Relaxed point defects in AsP2Al3 (Cc)

Each is one defect in a periodic cell, named by the atoms that it adds and removes. Nearby atoms may have rearranged, and its site needn't be the most stable one. Unless it was free, the lattice is the bulk crystal's, which may come from another functional.

One interstitial H atom (Al24As8HP16, charge +1), loosely relaxed in r2SCAN+rVV10:
49
Lattice="-5.6464 -5.8702 6.3886 -5.6464 5.8702 6.3886 -7.9085 -5.8702 -6.3914" pbc="T T T"
As -9.016 -6.861 -3.195
P -8.993 -2.875 -2.874
Al -10.207 -4.895 -2.431
Al -6.69 -2.96 -2.252
As -13.524 -10.792 -0.006
P -13.526 -6.784 -0.031
As -10.158 -4.852 0.007
P -13.549 -2.95 -0.007
P -3.389 -0.972 0.004
P -6.747 -2.932 0.089
P -10.178 -0.936 0.067
Al -11.292 -6.893 0.769
Al -7.853 -4.888 0.837
Al -11.332 -2.865 0.82
Al -7.926 -1.003 0.79
Al -1.169 -1.048 0.766
Al -4.52 -2.868 0.866
H -14.382 -8.462 2.154
As -11.289 -6.838 3.204
P -14.675 -4.879 3.202
P -7.905 -4.889 3.207
P -11.306 -2.904 3.187
P -4.493 -2.907 3.23
As -7.9 -0.972 3.22
P -11.292 0.998 3.232
P -4.507 1.006 3.173
Al -5.656 -4.848 3.93
Al -8.983 -6.84 4.02
Al -12.443 -4.824 3.971
Al -15.822 -2.974 4.028
Al -9.083 -2.976 3.965
Al -12.366 -0.962 4.032
Al -5.582 -0.942 3.977
Al -9.047 1.051 3.969
Al -5.673 2.895 4.014
Al -15.801 -6.745 4.106
As -12.423 -4.866 6.4
P -15.79 -2.936 6.399
P -9.09 -2.941 6.351
P -12.419 -0.96 6.4
As -9.034 1.015 6.403
Al -6.814 -2.884 6.689
Al -10.123 -4.907 7.197
Al -13.563 -2.868 7.218
Al -10.186 -0.99 7.152
Al -6.748 1.001 7.222
Al -16.88 -4.842 7.258
P -13.54 -2.904 9.588
As -10.144 -0.996 9.584

One interstitial H atom (Al24As8HP16, charge -1), relaxed in r2SCAN+rVV10:
49
Lattice="-5.6464 -5.8702 6.3886 -5.6464 5.8702 6.3886 -7.9085 -5.8702 -6.3914" pbc="T T T"
As -9.038 -6.866 -3.188
Al -10.215 -4.853 -2.446
Al -6.874 -2.915 -2.339
As -10.19 -4.868 -0.003
P -6.758 -3.006 0.025
P -3.414 -0.975 0
P -10.317 -0.964 0.08
Al -7.99 -1.035 0.451
Al -11.341 -6.899 0.747
Al -7.884 -4.906 0.831
Al -11.387 -2.898 0.842
Al -4.54 -2.904 0.816
Al -1.174 -1.032 0.76
As -7.921 -0.984 3.04
P -14.706 -8.849 3.127
As -11.298 -6.845 3.184
P -14.689 -4.854 3.153
P -7.903 -4.902 3.201
P -11.301 -2.918 3.206
P -4.524 -2.921 3.191
P -11.326 1.028 3.225
P -4.538 0.971 3.19
Al -5.642 -4.891 3.927
Al -9.061 1.004 3.91
Al -9.001 -6.847 4.01
Al -12.473 -4.84 3.972
Al -15.854 -2.989 4.004
Al -9.049 -2.949 3.961
Al -12.373 -0.957 4.015
Al -5.666 -0.981 3.97
Al -5.646 2.929 3.982
Al -15.447 -6.861 4.166
H -13.777 -6.938 4.93
P -9.061 -2.937 6.346
As -5.684 -4.876 6.371
As -12.414 -4.834 6.403
P -15.831 -2.959 6.385
P -12.444 -0.974 6.396
P -5.67 -0.977 6.36
As -9.059 0.969 6.358
P -5.683 2.908 6.368
Al -10.122 -4.876 7.205
Al -13.598 -2.873 7.211
Al -6.842 -2.883 7.161
Al -10.207 -1.034 7.194
Al -6.765 0.969 7.182
Al -16.965 -4.863 7.252
P -13.544 -2.91 9.584
As -10.025 -0.992 9.62

One interstitial H atom (Al24As8HP16, atomic moments summing to 0.2 μB), loosely relaxed in r2SCAN+rVV10:
49
Lattice="-5.6464 -5.8702 6.3886 -5.6464 5.8702 6.3886 -7.9085 -5.8702 -6.3914" pbc="T T T"
As -9.02 -6.848 -3.171
P -9.006 -2.904 -2.92
Al -10.21 -4.88 -2.379
Al -6.722 -2.969 -2.273
As -13.499 -10.797 0.048
P -13.499 -6.757 0.007
P -3.382 -0.961 0.017
P -10.168 -0.946 0.049
As -10.166 -4.862 0.051
P -6.741 -2.934 0.079
Al -11.292 -6.896 0.805
Al -7.855 -4.881 0.847
Al -11.343 -2.859 0.828
Al -7.923 -1.004 0.782
Al -1.159 -1.03 0.785
Al -4.511 -2.864 0.87
H -14.564 -8.712 2.081
As -11.281 -6.845 3.236
P -14.671 -4.876 3.213
P -7.908 -4.884 3.213
P -11.302 -2.895 3.189
P -4.475 -2.894 3.233
As -7.901 -0.961 3.212
P -11.275 0.997 3.241
P -4.505 0.997 3.194
Al -8.973 -6.833 4.03
Al -12.438 -4.818 3.972
Al -5.675 -4.795 3.996
Al -15.816 -2.97 4.038
Al -9.067 -2.966 3.993
Al -12.366 -0.957 4.036
Al -5.59 -0.954 4.026
Al -9.033 1.057 3.976
Al -5.655 2.909 4.011
Al -15.791 -6.772 4.074
Al -6.804 -2.865 6.226
As -12.411 -4.864 6.405
P -15.786 -2.936 6.416
P -9.116 -2.931 6.358
P -12.417 -0.949 6.406
As -9.023 1.017 6.412
P -5.648 2.935 6.385
Al -10.112 -4.888 7.219
Al -13.553 -2.863 7.224
Al -10.185 -0.991 7.167
Al -6.732 1.008 7.232
Al -16.864 -4.86 7.266
P -13.527 -2.896 9.595
As -10.156 -0.951 9.597
